Relaxed surfaces of Nb2S (P4/nmm)

Miller indices refer to the conventional cell with roughly a = 3.3 Å, c = 9.6 Å. A slab's termination, or an adsorbate's site, needn't be the most stable one. Unless it was free, the lattice is the bulk crystal's, which may come from another functional.

A (113) slab (24 Nb and 12 S atoms), relaxed in r2SCAN:
36
Lattice="4.728 0 0 2.364 11.8366 0 0 0 28.3529" pbc="T T F"
S 4.728 3.417 7.412
Nb 2.364 3.692 8.253
S 2.364 1.446 9.243
Nb 4.728 5.09 9.262
Nb 4.728 2.245 9.792
Nb 2.364 6.137 10.127
Nb 2.364 3.538 10.965
S 4.728 0.049 11.081
Nb 4.728 7.479 11.301
S 2.364 8.302 11.299
Nb 2.364 0.768 11.684
Nb 4.728 4.797 11.976
Nb 4.728 2.075 12.785
S 4.728 10.346 12.904
Nb 2.364 6.249 13.035
Nb 2.364 11.048 13.516
S 4.728 6.878 13.669
Nb 2.364 3.279 13.761
Nb 2.364 0.565 14.592
S 2.364 8.802 14.684
Nb 4.728 4.633 14.837
Nb 4.728 9.432 15.317
S 2.364 5.334 15.449
Nb 4.728 1.769 15.568
Nb 2.364 10.884 16.376
Nb 2.364 3.075 16.669
S 4.728 7.378 17.054
Nb 2.364 8.201 17.052
S 4.728 3.795 17.272
Nb 2.364 0.306 17.388
Nb 4.728 9.543 18.226
Nb 4.728 1.599 18.561
S 2.364 2.398 19.11
Nb 2.364 10.59 19.091
Nb 2.364 0.152 20.1
S 4.728 0.426 20.941

A (113) slab (36 Nb and 18 S atoms), relaxed in r2SCAN:
54
Lattice="4.728 0 0 2.364 11.8366 0 0 0 34.031" pbc="T T F"
S 4.728 3.245 7.411
Nb 2.364 3.564 8.23
Nb 4.728 4.998 9.186
S 2.364 1.329 9.271
Nb 4.728 2.137 9.824
Nb 2.364 6.067 10.027
Nb 2.364 3.472 10.926
S 2.364 11.783 11.125
Nb 4.728 7.413 11.176
S 2.364 8.244 11.209
Nb 2.364 0.699 11.717
Nb 4.728 4.742 11.902
Nb 4.728 2.045 12.777
Nb 2.364 6.185 12.921
S 4.728 10.323 12.995
S 4.728 6.867 13.55
Nb 2.364 11.086 13.584
Nb 2.364 3.256 13.724
Nb 2.364 0.594 14.66
Nb 4.728 4.649 14.747
S 2.364 8.901 14.892
S 2.364 5.364 15.327
Nb 4.728 9.651 15.461
Nb 4.728 1.814 15.589
Nb 2.364 11.013 16.546
Nb 2.364 3.17 16.649
S 4.728 7.515 16.838
S 4.728 3.916 17.193
Nb 2.364 8.261 17.382
Nb 2.364 0.418 17.485
Nb 4.728 9.617 18.442
Nb 4.728 1.78 18.57
S 2.364 6.067 18.704
S 2.364 2.53 19.139
Nb 4.728 6.782 19.284
Nb 2.364 10.837 19.371
Nb 2.364 8.175 20.307
Nb 2.364 0.345 20.447
S 4.728 4.564 20.481
S 4.728 1.108 21.036
Nb 2.364 5.246 21.11
Nb 4.728 9.386 21.254
Nb 4.728 6.689 22.129
Nb 2.364 10.732 22.314
S 2.364 3.187 22.822
Nb 4.728 4.018 22.855
S 4.728 11.485 22.906
Nb 2.364 7.959 23.105
Nb 2.364 5.364 24.004
Nb 4.728 9.294 24.207
Nb 4.728 6.433 24.845
S 2.364 10.102 24.76
Nb 2.364 7.867 25.801
S 4.728 8.186 26.62

A (112) slab (20 Nb and 10 S atoms), relaxed in r2SCAN:
30
Lattice="4.728 0 0 0 10.5907 0 0 0 26.3033" pbc="T T F"
S 0 4.467 7.275
Nb 2.364 4.894 8.042
Nb 0 6.458 8.773
S 2.364 2.866 9.433
Nb 2.364 7.637 9.425
Nb 0 3.736 9.842
S 2.364 9.969 10.24
Nb 0 9.154 10.361
Nb 2.364 5.225 10.73
S 0 1.77 11.479
Nb 0 6.64 11.491
Nb 2.364 2.593 11.965
Nb 2.364 8.227 12.291
Nb 0 4.107 12.775
S 0 9.001 12.808
S 2.364 0.571 13.496
Nb 2.364 5.466 13.528
Nb 0 1.345 14.012
Nb 0 6.98 14.338
Nb 2.364 2.932 14.812
S 2.364 7.803 14.824
Nb 0 4.347 15.573
Nb 2.364 0.419 15.942
S 0 10.194 16.063
Nb 2.364 5.836 16.461
Nb 0 1.936 16.878
S 0 6.707 16.87
Nb 2.364 3.115 17.53
Nb 0 4.678 18.261
S 2.364 5.106 19.028

A (213) slab (32 Nb and 16 S atoms), relaxed in r2SCAN:
48
Lattice="7.4756 0 0 -1.4951 10.4846 0 0 0 25.7023" pbc="T T F"
S 6.471 4.11 7.576
Nb 1.975 1.415 7.718
Nb 4.158 3.198 7.748
S 5.993 10.302 8.158
Nb 1.109 3.813 8.812
Nb 4.119 0.37 8.858
Nb 6.391 1.95 8.896
S 3.278 5.074 8.996
Nb 0.505 9.16 9.187
S 2.814 8.477 9.711
Nb 5.607 4.625 10.042
Nb 3.399 2.705 10.239
S 0.351 5.826 10.25
Nb 1.181 0.975 10.272
Nb 4.872 9.65 10.392
Nb 2.611 5.288 11.441
S -0.409 9.031 11.409
Nb 0.38 3.395 11.491
Nb 5.629 1.606 11.567
S 4.845 6.456 11.625
Nb 1.909 10.104 11.652
Nb -0.397 5.982 12.672
Nb 4.86 4.07 12.828
S 4.132 9.661 12.791
Nb 2.615 2.326 12.874
S 1.848 7.22 12.911
Nb 0.397 0.415 13.03
Nb 1.847 4.79 14.135
Nb 4.072 6.777 14.05
S 1.135 10.424 14.077
Nb -0.38 3.001 14.211
Nb 4.864 1.108 14.262
S -1.086 7.849 14.293
Nb 1.108 7.231 15.31
Nb 6.295 5.421 15.43
S 7.124 0.57 15.453
Nb 4.077 3.692 15.463
Nb 1.868 1.772 15.661
S 3.166 8.404 15.991
Nb 5.475 7.721 16.516
S 4.198 1.322 16.706
Nb 1.084 4.446 16.806
Nb 3.357 6.026 16.845
Nb 6.366 2.583 16.891
S -0.012 6.579 17.544
Nb 3.317 3.198 17.954
Nb 5.501 4.981 17.984
S 1.005 2.286 18.126

A (101) slab (20 Nb and 10 S atoms), relaxed in r2SCAN:
30
Lattice="3.3432 0 0 0 10.0492 0 0 0 29.8383" pbc="T T F"
S 0.836 0.363 7.206
Nb 2.507 8.533 7.68
Nb 0.836 6.568 8.703
Nb 2.507 1.377 8.872
S 2.507 4.945 9.742
Nb 0.836 9.496 9.754
S 0.836 2.056 10.602
Nb 2.507 7.432 10.75
Nb 0.836 5.146 11.685
Nb 2.507 0.548 11.876
Nb 0.836 8.306 12.83
S 2.507 3.765 12.975
S 0.836 0.76 13.734
Nb 2.507 6.268 13.86
Nb 0.836 4.088 14.859
Nb 2.507 9.337 14.979
Nb 0.836 7.157 15.978
S 2.507 2.616 16.104
S 0.836 9.66 16.863
Nb 2.507 5.119 17.009
Nb 0.836 2.828 17.962
Nb 2.507 8.279 18.153
Nb 0.836 5.993 19.089
S 2.507 1.32 19.236
Nb 2.507 3.929 20.084
S 0.836 8.48 20.096
Nb 0.836 1.999 20.967
Nb 2.507 6.857 21.135
Nb 0.836 4.892 22.158
S 2.507 3.013 22.633
